Relaxed structures from a DFT study of an ordered monolayer of the thiol C11H24S (R-SH → RS* + ½ H2, R = undecyl) on bare TiN(100)

They can include metastable forms, forms that only their symmetry keeps from distorting, and reference structures, such as a clean host or a free molecule. Many lattices were held, and may come from another functional. Learned potentials proposed many of the starting structures, and made any amorphous part.

A slab (22 C, 46 H, 20 N, 2 S and 20 Ti atoms), relaxed in rev-vdW-DF2 with the first 20 atoms held:
110
Lattice="5.7992 3.3138 0 -3.3138 5.7992 0 0 0 42" pbc="T T F"
N 0 0 1
Ti -0.414 2.071 1
N 1.657 2.485 1
Ti 3.728 2.9 1
N -0.828 4.142 1
Ti 1.243 4.556 1
N 3.314 4.971 1
Ti -1.243 6.213 1
N 0.828 6.628 1
Ti 2.9 7.042 1
Ti 0 0 3.112
N -0.414 2.071 3.112
Ti 1.657 2.485 3.112
N 3.728 2.9 3.112
Ti -0.828 4.142 3.112
N 1.243 4.557 3.112
Ti 3.314 4.971 3.112
N -1.243 6.213 3.112
Ti 0.828 6.628 3.112
N 2.9 7.042 3.112
Ti -0.43 2.047 5.227
N -0.831 4.142 5.237
Ti 1.266 4.541 5.219
Ti -1.228 6.241 5.22
Ti 2.873 7.061 5.231
N 0.003 0.008 5.277
N 1.653 2.481 5.268
Ti 3.731 2.902 5.267
N 3.308 4.978 5.276
N 0.834 6.626 5.271
Ti -0.831 4.136 7.216
N -0.478 2.108 7.292
N 1.214 4.491 7.258
N -1.184 6.182 7.267
N 2.931 7.106 7.307
Ti 0 0.055 7.389
Ti 1.671 2.439 7.387
Ti 3.261 4.977 7.377
Ti 0.868 6.636 7.394
N 3.728 2.902 7.469
S 1.753 5.608 9.537
S 1.048 1.191 9.556
H -0.516 3.017 9.833
H 3.109 7.502 10.227
C -0.091 2.253 10.514
H 4.167 2.594 10.623
C 2.371 6.847 10.723
H -0.934 1.638 10.871
H 1.523 3.46 11.277
C 1.269 7.688 11.369
H 2.908 6.277 11.501
C 0.634 2.936 11.673
H -0.631 4.688 11.674
H 0.428 7.038 11.674
H -3.11 5.74 12.263
H 1.004 2.168 12.378
C -0.266 3.935 12.401
H 3.71 4.278 12.62
C 1.824 8.441 12.582
H -1.164 3.412 12.781
H 1.29 5.216 13.196
C 4.128 3.523 13.316
H 2.235 7.701 13.299
H 3.266 2.91 13.642
C 0.414 4.65 13.567
H -0.922 6.351 13.595
H -0.169 1.495 14.195
H 0.816 3.901 14.278
C -0.538 5.592 14.306
C 4.75 4.225 14.525
H -1.425 5.021 14.641
H 3.389 5.908 14.587
H 5.146 3.459 15.222
H 0.974 6.876 15.175
C 3.794 5.146 15.282
C 0.093 6.293 15.507
H 2.053 2.184 15.559
H 2.919 4.565 15.631
H -0.473 3.109 16.125
H 0.486 5.53 16.209
C 2.44 1.413 16.255
C -1.351 2.532 16.474
H 3.124 7.555 16.536
H -1.757 6.63 16.579
H 3.96 2.674 17.136
H -0.952 1.769 17.172
C 3.497 6.775 17.229
C 3.076 2.095 17.466
H 1.732 3.79 17.549
H 2.603 6.205 17.545
H -0.768 4.689 18.141
C 2.13 3.016 18.235
H 0.154 7.118 18.153
C -1.673 4.133 18.45
H -2.969 5.86 18.462
H 1.25 2.439 18.581
H 3.67 4.273 19.083
H -1.323 3.356 19.158
C -2.631 5.081 19.172
C 2.793 3.698 19.433
H 1.446 5.411 19.542
H 2.259 7.839 19.463
H 3.191 2.924 20.116
H -1.118 6.32 20.144
C 1.845 4.62 20.199
C -2.021 5.744 20.405
H 0.984 4.061 20.598
H 0.582 0.636 20.886
H 2.351 5.112 21.045
H -1.727 4.99 21.154

A slab (22 C, 46 H, 20 N, 2 S and 20 Ti atoms), relaxed in rev-vdW-DF2 with the first 20 atoms held:
110
Lattice="0 10.77 0 -4.1423 -0.8285 0 0 0 42" pbc="T T F"
Ti -2.071 -0.414 1
N 0 0 1
N -2.485 1.657 1
Ti -0.414 2.071 1
Ti -2.9 3.728 1
N -0.828 4.142 1
N -3.314 5.799 1
Ti -1.243 6.213 1
Ti -3.728 7.87 1
N -1.657 8.285 1
N -2.071 -0.414 3.112
Ti 0 0 3.112
Ti -2.485 1.657 3.112
N -0.414 2.071 3.112
N -2.9 3.728 3.112
Ti -0.828 4.142 3.112
Ti -3.314 5.799 3.112
N -1.243 6.214 3.112
N -3.728 7.87 3.112
Ti -1.657 8.285 3.112
N -2.476 1.657 5.248
Ti -0.408 2.09 5.248
Ti -2.9 3.725 5.221
N -3.318 5.797 5.249
Ti -1.244 6.199 5.243
Ti -3.737 7.872 5.216
Ti -2.052 10.353 5.224
N -4.128 -0.823 5.273
N -0.83 4.142 5.255
N -1.665 8.279 5.258
N -2.022 -0.365 7.287
Ti -2.47 1.667 7.256
N -2.909 3.72 7.305
Ti -3.324 5.791 7.257
N -3.777 7.824 7.261
N -0.391 2.066 7.379
N -1.253 6.227 7.374
Ti -1.674 8.307 7.367
Ti -4.097 9.919 7.354
Ti -0.834 4.149 7.475
S -2.659 9.081 9.563
H -2.556 2.343 9.731
H -4.061 7.119 9.701
S -1.06 4.244 9.846
H -0.864 1.836 10.122
C -1.651 2.581 10.339
H -2.399 6.801 10.276
C -3.236 7.521 10.325
H -3.248 0.746 11.745
H -0.566 6.551 11.738
C -2.04 2.555 11.815
C -3.714 7.653 11.766
H -0.489 9.101 11.796
H -2.893 3.241 11.968
H -1.551 0.466 12.135
C -2.397 1.156 12.323
H -3.04 5.675 12.299
H -1.198 2.955 12.41
C -3.974 6.267 12.363
H -2.95 8.182 12.365
H -3.904 -0.666 13.827
C -2.735 1.158 13.815
H -1.155 5.124 13.753
C -0.314 7.119 13.811
H -1.28 7.659 13.875
H -3.593 1.835 13.996
H -2.191 9.871 14.201
C -3.053 -0.225 14.381
H -1.884 1.594 14.378
H -3.639 4.369 14.366
C -0.476 5.716 14.398
H -3.743 6.868 14.431
H -1.742 3.674 15.799
C -1.003 5.71 15.832
C -3.373 -0.203 15.876
H -2.001 6.192 15.859
H -0.359 9.547 15.922
H -0.103 1.285 16.055
H -2.781 8.526 16.285
H -2.526 0.259 16.423
H -0.099 3.84 16.435
C -1.102 4.311 16.441
H -0.346 6.338 16.466
C -3.655 9.184 16.464
H -2.337 2.26 17.883
C -1.653 4.315 17.867
H -2.668 4.761 17.865
H -0.9 8.166 18.018
C -3.967 9.216 17.96
H -0.712 -0.086 18.134
H -3.321 7.198 18.399
H -0.698 2.483 18.508
C -1.712 2.929 18.508
H -1.03 4.981 18.495
H -3.129 9.703 18.496
C -0.072 8.662 18.563
C -2.26 2.945 19.936
H -3.276 3.381 19.928
H -2.93 0.87 19.987
H -1.445 6.783 20.136
C -0.403 8.697 20.055
H -1.307 9.314 20.21
H -3.86 5.854 20.544
H -1.29 1.119 20.63
C -2.299 1.558 20.576
H -1.641 3.623 20.553
C -0.621 7.306 20.65
H -3.728 8.382 20.597
H -2.707 1.592 21.599
H -0.872 7.354 21.721

A slab (22 C, 46 H, 20 N, 2 S and 20 Ti atoms), relaxed in rev-vdW-DF2 with the first 20 atoms held:
110
Lattice="0 10.77 0 -4.1423 -0.8285 0 0 0 42" pbc="T T F"
Ti -2.071 -0.414 1
N 0 0 1
N -2.485 1.657 1
Ti -0.414 2.071 1
Ti -2.9 3.728 1
N -0.828 4.142 1
N -3.314 5.799 1
Ti -1.243 6.213 1
Ti -3.728 7.87 1
N -1.657 8.285 1
N -2.071 -0.414 3.112
Ti 0 0 3.112
Ti -2.485 1.657 3.112
N -0.414 2.071 3.112
N -2.9 3.728 3.112
Ti -0.828 4.142 3.112
Ti -3.314 5.799 3.112
N -1.243 6.214 3.112
N -3.728 7.87 3.112
Ti -1.657 8.285 3.112
Ti -0.416 2.059 5.242
Ti -2.913 3.731 5.227
Ti -1.227 6.208 5.223
Ti -3.723 7.885 5.247
N -1.65 8.284 5.247
Ti -2.072 10.353 5.217
N -0.001 -0.001 5.251
N -2.49 1.656 5.252
N -0.838 4.136 5.268
N -3.301 5.804 5.27
Ti -2.49 1.643 7.26
N -2.948 3.675 7.281
N -1.192 6.263 7.276
Ti -1.648 8.297 7.252
N -2.079 10.344 7.296
N -0.421 2.089 7.361
Ti -0.854 4.159 7.37
Ti -3.279 5.785 7.37
N -3.711 7.867 7.389
Ti 0 0.002 7.461
S -1.956 5.107 9.536
S -0.21 0.27 9.808
H -3.129 3.01 9.826
H -1.11 8.767 9.778
C -2.721 3.771 10.521
C -0.787 9.479 10.567
H -3.05 7.616 10.848
H -0.866 2.744 10.92
H -3.586 4.203 11.051
H -1.694 9.738 11.137
C -1.728 3.135 11.487
C -3.886 7.993 11.463
H -2.753 1.236 11.606
H -0.747 6.909 11.637
H -3.465 8.763 12.136
H -1.336 3.912 12.17
C -2.346 1.996 12.301
C -0.326 7.685 12.305
H -0.5 0.935 12.652
H -2.604 5.817 12.657
H -3.205 2.38 12.882
H -1.174 8.075 12.898
C -1.343 1.334 13.246
C -3.443 6.228 13.248
H -2.395 10.223 13.436
H -0.339 5.18 13.504
H -0.907 2.102 13.914
H -3.004 7.019 13.887
C -1.946 0.218 14.099
C -4.029 5.136 14.14
H -0.108 9.895 14.43
H -2.181 4.067 14.488
H -2.782 0.626 14.697
H -0.72 6.386 14.733
C -0.935 10.32 15.03
C -3.012 4.491 15.081
H -4.062 2.619 15.327
H -1.986 8.445 15.27
H -0.472 0.322 15.675
H -2.559 5.274 15.719
C -1.534 9.226 15.912
C -3.609 3.4 15.968
H -1.766 2.324 16.318
H -3.831 7.326 16.265
H -2.368 9.649 16.503
H -0.3 4.652 16.559
C -2.597 2.75 16.91
C -0.521 8.579 16.856
H -1.561 6.702 17.113
H -3.645 0.876 17.163
H -0.069 9.363 17.494
H -2.143 3.531 17.55
C -1.113 7.49 17.749
C -3.194 1.661 17.801
H -1.35 0.595 18.147
H -3.4 5.615 18.096
H -1.946 7.912 18.339
H -4.025 2.086 18.391
C -2.176 1.021 18.744
C -0.092 6.855 18.692
H -1.111 4.945 18.978
H -3.212 9.892 19.05
H -3.79 6.816 19.327
H -1.721 1.81 19.37
C -2.762 -0.065 19.645
C -0.667 5.754 19.582
H -4.028 4.476 20.217
H -1.459 6.143 20.244
H -3.551 0.339 20.3
H -1.986 10.256 20.288

A slab (11 C, 23 H, 12 N, 1 S and 12 Ti atoms), relaxed in rev-vdW-DF2 with the first 12 atoms held:
59
Lattice="-3.3138 5.7992 0 -4.1423 -0.8285 0 0 0 42" pbc="T T F"
Ti -2.071 -0.414 1
N 0 0 1
Ti -4.557 1.243 1
N -2.485 1.657 1
N -4.971 3.314 1
Ti -2.9 3.728 1
N -2.071 -0.414 3.112
Ti 0 0 3.112
N -4.557 1.243 3.112
Ti -2.485 1.657 3.112
Ti -4.971 3.314 3.112
N -2.9 3.728 3.112
Ti -4.57 1.253 5.22
Ti -2.884 3.714 5.227
Ti -2.072 -0.412 5.258
N -2.493 1.651 5.263
N -4.961 3.319 5.274
N -3.313 5.797 5.254
Ti -0.002 0.002 7.258
N -4.602 1.197 7.276
N -2.858 3.773 7.291
Ti -2.507 1.673 7.372
Ti -4.935 3.299 7.373
N -5.384 5.384 7.43
S -3.551 2.538 9.56
H -4.843 0.508 9.726
H -2.486 -0.131 10.38
C -4.258 1.11 10.449
C -3.204 0.245 11.135
H -4.989 1.5 11.177
H -3.546 5.05 11.174
H -2.618 0.867 11.835
H -5.36 3.631 11.884
C -7.134 4.862 11.885
H -0.423 0.267 12.612
C -6.097 4.01 12.617
H -3.112 3.017 12.673
H -5.526 4.649 13.319
C -2.567 3.666 13.384
H -4.923 1.616 13.462
H -3.332 4.05 14.087
H -2.722 1.02 14.237
C -5.688 2.006 14.161
C -2.161 1.67 14.937
H -5.138 2.664 14.861
H -0.39 0.43 14.982
H -2.913 2.061 15.649
C -1.137 0.827 15.696
H -5.633 4.815 15.789
H -4.713 0.647 16.391
C -1.75 -0.334 16.481
H -3.284 4.246 16.504
H -2.492 0.063 17.201
C -4.028 4.625 17.228
H -5.175 2.766 17.344
H -3.466 5.278 17.92
C -4.618 3.449 18.008
H -3.827 2.862 18.504
H -5.319 3.795 18.786

A slab (11 C, 23 H, 12 N, 1 S and 12 Ti atoms), relaxed in rev-vdW-DF2 with the first 12 atoms held:
59
Lattice="-3.3138 5.7992 0 -4.1423 -0.8285 0 0 0 42" pbc="T T F"
Ti -2.071 -0.414 1
N 0 0 1
Ti -4.557 1.243 1
N -2.485 1.657 1
N -4.971 3.314 1
Ti -2.9 3.728 1
N -2.071 -0.414 3.112
Ti 0 0 3.112
N -4.557 1.243 3.112
Ti -2.485 1.657 3.112
Ti -4.971 3.314 3.112
N -2.9 3.728 3.112
Ti -2.061 -0.395 5.228
Ti -4.564 1.228 5.222
N -2.495 1.66 5.263
N -4.973 3.315 5.253
Ti -2.901 3.724 5.259
N -7.446 4.969 5.273
N -4.617 1.267 7.279
Ti -4.973 3.31 7.258
N -5.329 5.359 7.29
Ti -4.116 -0.803 7.37
Ti -2.501 1.636 7.372
N -2.899 3.729 7.43
S -3.125 0.434 9.56
H -5.102 1.805 9.729
H -3.169 3.305 10.377
C -4.328 1.478 10.451
C -3.687 2.683 11.133
H -4.848 0.836 11.182
H -5.46 3.928 11.166
H -2.906 2.337 11.835
C -4.711 3.54 11.881
H -3.531 5.348 11.904
H -5.266 2.905 12.599
C -4.081 4.715 12.627
H -2.53 0.161 12.668
H -3.321 4.335 13.337
C -1.786 -0.234 13.385
H -4.747 0.75 13.47
H -5.667 4.92 14.083
C -1.161 0.923 14.166
H -2.947 2.142 14.248
H -0.402 0.524 14.866
C -2.177 1.76 14.945
H -5.161 2.757 14.985
H -2.717 1.109 15.659
C -5.696 2.104 15.702
H -3.34 4.149 15.797
H -4.922 1.724 16.394
C -2.563 3.769 16.487
H -5.525 4.746 16.506
H -3.094 3.119 17.209
C -6.07 4.115 17.231
H -0.382 0.424 17.334
H -5.304 3.729 17.927
C -7.067 4.979 18.003
H -3.249 0.025 18.5
H -3.445 5.222 18.78

A slab (11 C, 23 H, 12 N, 1 S and 12 Ti atoms), relaxed in rev-vdW-DF2 with the first 12 atoms held:
59
Lattice="-3.3138 5.7992 0 -4.1423 -0.8285 0 0 0 42" pbc="T T F"
Ti -2.071 -0.414 1
N 0 0 1
Ti -4.557 1.243 1
N -2.485 1.657 1
N -4.971 3.314 1
Ti -2.9 3.728 1
N -2.071 -0.414 3.112
Ti 0 0 3.112
N -4.557 1.243 3.112
Ti -2.485 1.657 3.112
Ti -4.971 3.314 3.112
N -2.9 3.728 3.112
Ti -2.061 -0.394 5.228
Ti -4.565 1.228 5.22
N -2.495 1.66 5.263
N -4.971 3.316 5.253
Ti -2.9 3.726 5.258
N -7.445 4.97 5.273
N -4.616 1.267 7.277
Ti -4.972 3.311 7.257
N -5.329 5.359 7.29
Ti -4.115 -0.802 7.37
Ti -2.499 1.635 7.37
N -2.899 3.729 7.429
S -3.133 0.429 9.56
H -5.095 1.819 9.719
C -4.331 1.48 10.447
H -3.155 3.295 10.38
C -3.679 2.676 11.134
H -4.866 0.842 11.171
H -5.451 3.921 11.178
H -2.902 2.318 11.835
C -4.693 3.54 11.887
H -3.517 5.35 11.873
H -5.238 2.912 12.618
C -4.051 4.722 12.612
H -2.5 0.166 12.675
H -3.276 4.35 13.31
C -1.744 -0.225 13.383
H -4.698 0.755 13.45
H -5.615 4.93 14.09
C -1.111 0.934 14.153
H -2.889 2.163 14.233
H -0.35 0.537 14.851
C -2.12 1.779 14.93
H -5.097 2.771 14.967
H -2.663 1.133 15.646
C -5.634 2.122 15.685
H -3.276 4.169 15.777
H -4.861 1.74 16.378
C -2.499 3.791 16.468
H -5.464 4.77 16.477
H -3.028 3.144 17.194
C -6.004 4.139 17.207
H -0.321 0.442 17.319
H -5.233 3.756 17.899
C -6.999 5.001 17.983
H -3.18 0.051 18.473
H -3.368 5.245 18.766

A slab (22 C, 46 H, 28 N, 2 S and 28 Ti atoms), relaxed in rev-vdW-DF2 with the first 28 atoms held:
126
Lattice="-5.7992 7.4561 0 -5.7992 -3.3138 0 0 0 42" pbc="T T F"
Ti -6.214 -1.243 1
N -4.142 -0.829 1
Ti -2.071 -0.414 1
N 0 0 1
N -6.628 0.828 1
Ti -4.557 1.243 1
N -2.485 1.657 1
N -9.113 2.485 1
Ti -7.042 2.9 1
N -4.971 3.314 1
Ti -2.9 3.728 1
Ti -9.527 4.556 1
N -7.456 4.971 1
Ti -5.385 5.385 1
N -6.214 -1.243 3.112
Ti -4.142 -0.829 3.112
N -2.071 -0.414 3.112
Ti 0 0 3.112
Ti -6.628 0.828 3.112
N -4.557 1.243 3.112
Ti -2.485 1.657 3.112
Ti -9.113 2.485 3.112
N -7.042 2.9 3.112
Ti -4.971 3.314 3.112
N -2.9 3.728 3.112
N -9.527 4.557 3.112
Ti -7.456 4.971 3.112
N -5.385 5.385 3.112
Ti -6.202 -1.236 5.206
N -0.001 0.001 5.248
Ti -8.681 0.422 5.234
Ti -4.572 1.238 5.216
N -2.486 1.651 5.247
Ti -7.039 2.911 5.235
N -4.965 3.32 5.248
Ti -9.508 4.573 5.24
Ti -5.406 5.385 5.215
N -4.146 -0.825 5.274
Ti -2.086 -0.443 5.253
N -6.627 0.83 5.262
N -9.115 2.489 5.255
N -7.457 4.969 5.265
Ti -2.491 1.66 7.242
Ti -5.806 7.435 7.248
N -6.239 -1.292 7.25
N -4.527 1.294 7.274
Ti -9.095 2.485 7.258
N -7.035 2.87 7.345
Ti -4.975 3.333 7.258
N -5.36 5.403 7.319
Ti -4.168 -0.802 7.363
N -2.083 -0.41 7.437
N -8.692 0.42 7.396
Ti -6.615 0.813 7.376
N -9.551 4.561 7.362
Ti -7.465 4.971 7.458
S -5.706 -0.148 9.538
H -4.203 2.668 9.706
S -7.168 4.388 9.783
H -5.667 7.215 9.905
H -2.194 -0.895 10.477
H -3.189 1.481 10.559
C -4.13 2.064 10.634
C -5.338 1.147 10.781
H -6.245 1.77 10.838
C -7.17 5.903 10.808
C -5.853 6.677 10.864
H -8.647 1.272 11.002
H -5.005 5.977 10.987
H -4.332 -1.731 11.344
H -5.255 0.609 11.741
H -0.894 0.962 11.839
C -4.096 3.013 11.837
H -5.031 3.605 11.828
H -7.422 5.565 11.828
H -7.762 0.053 11.931
C -8.699 0.643 11.914
C -5.878 -3.082 12.015
C -4.574 -2.325 12.245
H -9.54 4.412 12.37
H -7.447 3.088 12.452
H -3.238 0.068 12.778
H -4.131 2.408 12.764
H -6.149 7.147 12.943
H -9.701 2.147 13.105
C -8.778 1.536 13.156
H -5.56 -0.766 13.378
H -6.654 1.836 13.414
C -7.573 2.452 13.35
C -4.662 -1.41 13.47
C -3.433 -0.53 13.69
H -2.54 -1.17 13.822
H -6.302 4.858 13.899
H -8.898 0.895 14.052
H -2.18 1.902 14.151
H -4.837 -2.024 14.376
H -8.571 3.968 14.537
C -7.666 3.332 14.597
H -4.467 1.035 14.774
H -5.53 3.57 14.825
C -6.433 4.211 14.791
C -3.559 0.409 14.89
C -2.34 1.311 15.074
H -1.434 0.685 15.187
H -5.184 6.625 15.258
H -6.892 0.434 15.49
H -7.804 2.694 15.49
H -3.721 -0.187 15.81
C -6.474 5.085 16.044
H -7.393 5.705 16.035
H -3.363 2.88 16.161
H -4.337 5.367 16.154
C -5.249 5.992 16.164
C -2.45 2.26 16.268
C -7.031 -0.144 16.423
H -6.125 -0.768 16.527
H -6.551 4.44 16.941
H -2.592 1.67 17.195
H -0.348 0.062 17.44
C -11.051 3.561 17.409
H -10.166 4.216 17.44
H -8.024 1.46 17.525
C -7.135 0.813 17.61
H -6.251 1.468 17.68
H -5.25 6.265 18.328
H -7.22 0.26 18.56

A slab (22 C, 46 H, 28 N, 2 S and 28 Ti atoms), relaxed in rev-vdW-DF2 with the first 28 atoms held:
126
Lattice="-5.7992 7.4561 0 -5.7992 -3.3138 0 0 0 42" pbc="T T F"
Ti -6.214 -1.243 1
N -4.142 -0.829 1
Ti -2.071 -0.414 1
N 0 0 1
N -6.628 0.828 1
Ti -4.557 1.243 1
N -2.485 1.657 1
N -9.113 2.485 1
Ti -7.042 2.9 1
N -4.971 3.314 1
Ti -2.9 3.728 1
Ti -9.527 4.556 1
N -7.456 4.971 1
Ti -5.385 5.385 1
N -6.214 -1.243 3.112
Ti -4.142 -0.829 3.112
N -2.071 -0.414 3.112
Ti 0 0 3.112
Ti -6.628 0.828 3.112
N -4.557 1.243 3.112
Ti -2.485 1.657 3.112
Ti -9.113 2.485 3.112
N -7.042 2.9 3.112
Ti -4.971 3.314 3.112
N -2.9 3.728 3.112
N -9.527 4.557 3.112
Ti -7.456 4.971 3.112
N -5.385 5.385 3.112
Ti -6.196 -1.233 5.232
Ti -2.088 -0.42 5.217
Ti -4.556 1.253 5.235
N -2.48 1.662 5.249
N -9.115 2.485 5.247
Ti -7.023 2.916 5.239
Ti -2.922 3.727 5.216
Ti -9.517 4.565 5.207
N -5.8 7.452 5.247
N -4.143 -0.826 5.261
N -6.631 0.833 5.255
N -4.972 3.312 5.264
N -7.46 4.974 5.274
Ti -5.401 5.357 5.252
Ti -0.005 0.003 7.243
Ti -9.12 2.466 7.246
N -2.043 -0.366 7.278
N -8.676 0.43 7.321
Ti -6.612 0.828 7.259
N -4.551 1.215 7.349
Ti -2.491 1.673 7.257
N -9.552 4.508 7.252
N -6.21 -1.237 7.394
Ti -4.132 -0.844 7.38
N -7.069 2.904 7.362
Ti -7.484 4.996 7.361
N -5.396 5.39 7.432
Ti -4.983 3.315 7.458
S -3.266 -1.796 9.549
H -1.769 1.015 9.717
S -4.721 2.753 9.79
H -9.037 2.273 9.917
H -5.567 4.929 10.459
H -0.763 -0.171 10.582
C -1.703 0.415 10.649
C -2.916 -0.497 10.792
H -3.821 0.131 10.835
C -4.748 4.275 10.806
C -9.231 1.735 10.874
H -6.215 -0.378 11.019
H -8.386 1.033 11.003
H -7.709 4.093 11.367
H -2.843 -1.028 11.756
C -1.674 1.369 11.847
H -2.607 1.964 11.828
H -10.074 3.477 11.846
H -5.014 3.942 11.824
C -6.276 -1.005 11.932
H -5.34 -1.596 11.956
C -9.262 2.744 12.026
C -7.956 3.498 12.265
H -7.126 2.777 12.394
H -5.034 1.45 12.48
H -1.719 0.767 12.776
H -6.625 5.887 12.798
H -9.539 2.202 12.952
H -7.285 0.498 13.117
C -6.362 -0.112 13.173
H -4.239 0.193 13.434
C -5.159 0.806 13.374
H -8.948 5.055 13.396
C -8.049 4.412 13.49
C -6.822 5.292 13.711
H -5.929 4.653 13.847
H -3.901 3.213 13.935
H -6.486 -0.753 14.068
H -5.575 -3.039 14.165
H -8.225 3.797 14.396
C -5.257 1.678 14.626
H -6.166 2.308 14.571
H -2.056 -0.595 14.79
C -4.032 2.566 14.826
H -3.124 1.933 14.867
C -6.948 6.235 14.907
C -5.727 7.136 15.087
H -10.621 3.193 15.187
H -8.619 1.684 15.295
H -4.466 -1.199 15.516
H -5.391 1.034 15.516
H -7.109 5.643 15.829
C -4.091 3.441 16.078
H -5.022 4.043 16.065
H -6.727 -2.061 16.193
H -7.759 0.453 16.218
C -8.685 1.058 16.205
C -5.82 -2.693 16.287
C -4.59 -1.798 16.438
H -9.487 5.022 16.504
H -4.158 2.795 16.976
H -0.162 0.026 17.212
C -8.73 1.953 17.442
H -9.641 2.575 17.449
H -7.861 2.629 17.485
H -5.547 -0.226 17.614
C -4.654 -0.873 17.652
H -3.769 -0.219 17.711
H -8.735 1.351 18.366
H -4.705 -1.455 18.587

A slab (22 C, 46 H, 28 N, 2 S and 28 Ti atoms), relaxed in rev-vdW-DF2 with the first 28 atoms held:
126
Lattice="-5.7992 7.4561 0 -5.7992 -3.3138 0 0 0 42" pbc="T T F"
Ti -6.214 -1.243 1
N -4.142 -0.829 1
Ti -2.071 -0.414 1
N 0 0 1
N -6.628 0.828 1
Ti -4.557 1.243 1
N -2.485 1.657 1
N -9.113 2.485 1
Ti -7.042 2.9 1
N -4.971 3.314 1
Ti -2.9 3.728 1
Ti -9.527 4.556 1
N -7.456 4.971 1
Ti -5.385 5.385 1
N -6.214 -1.243 3.112
Ti -4.142 -0.829 3.112
N -2.071 -0.414 3.112
Ti 0 0 3.112
Ti -6.628 0.828 3.112
N -4.557 1.243 3.112
Ti -2.485 1.657 3.112
Ti -9.113 2.485 3.112
N -7.042 2.9 3.112
Ti -4.971 3.314 3.112
N -2.9 3.728 3.112
N -9.527 4.557 3.112
Ti -7.456 4.971 3.112
N -5.385 5.385 3.112
Ti -6.211 -1.23 5.249
N -4.132 -0.822 5.238
Ti -2.042 -0.398 5.228
Ti -4.561 1.258 5.212
Ti -7.055 2.881 5.236
Ti -9.552 4.538 5.206
N -7.461 4.971 5.239
Ti -5.372 5.372 5.216
Ti -8.702 0.424 5.257
N -6.628 0.832 5.277
N -2.481 1.665 5.253
N -9.12 2.484 5.273
N -4.977 3.306 5.269
N -5.797 7.455 5.269
Ti -4.134 -0.814 7.225
Ti -7.468 4.977 7.223
N -4.494 1.209 7.261
Ti -2.449 1.667 7.263
N -7.109 2.931 7.304
N -9.499 4.609 7.258
N -5.427 5.327 7.278
N -6.188 -1.234 7.436
N -2.057 -0.408 7.399
Ti -6.633 0.871 7.379
Ti -9.172 2.479 7.381
Ti -4.985 3.271 7.376
N -2.909 3.733 7.43
Ti -11.57 4.141 7.376
S -5.847 2.162 9.559
S -10.473 3.215 9.553
H -8.783 4.937 9.677
H -4.24 0.363 9.842
H -2.725 2.346 9.764
C -4.506 1.269 10.424
C -9.432 4.435 10.426
C -3.255 2.096 10.709
H -4.279 -2.241 10.862
H -6.727 4.765 11.01
H -6.235 -1.034 11.092
H -8.22 2.784 11.091
H -3.547 3.076 11.131
H -2.028 0.385 11.239
H -4.939 0.917 11.374
C -8.575 3.753 11.49
C -2.309 1.368 11.667
C -7.353 4.572 11.902
C -6.84 -1.164 12.01
H -7.117 -0.142 12.342
H -7.662 5.564 12.284
H -9.2 3.521 12.371
H -4.613 4.689 12.371
H -2.859 1.152 12.603
H -6.286 2.828 12.577
H -4.094 -0.941 12.66
H -5.717 -2.859 12.758
C -6.515 3.846 12.952
C -6.012 -1.848 13.103
C -5.209 4.557 13.295
C -4.768 -1.068 13.528
H -5.431 5.58 13.659
H -5.065 -0.045 13.835
H -8.26 1.352 13.847
H -7.113 3.705 13.874
H -6.657 -2.007 13.989
H -4.146 2.797 13.97
H -2.06 -0.884 14.187
C -4.388 3.813 14.347
H -9.509 4.697 14.374
C -3.99 -1.728 14.669
C -8.895 1.21 14.743
C -2.729 -0.96 15.065
H -9.138 2.228 15.11
H -2.999 0.081 15.331
H -5.01 3.658 15.25
H -7.851 -0.55 15.45
H -6.171 1.328 15.37
H -4.65 -1.835 15.55
H -5.846 6.671 15.629
C -8.107 0.464 15.819
H -7.521 4.807 15.968
C -6.828 1.182 16.25
C -7.756 5.86 16.221
C -6.456 6.599 16.548
H -7.084 2.199 16.609
H -2.954 3.625 16.704
H -0.895 0.184 16.839
H -4.107 1.317 16.911
H -5.807 -0.575 16.981
H -8.399 5.822 17.123
C -6.057 0.44 17.342
H -5.369 4.895 17.368
C -5.636 5.928 17.649
C -4.781 1.164 17.77
H -10.497 3.16 17.845
H -6.717 0.296 18.218
H -5.011 2.158 18.188
H -4.226 0.597 18.535
H -6.201 5.88 18.595
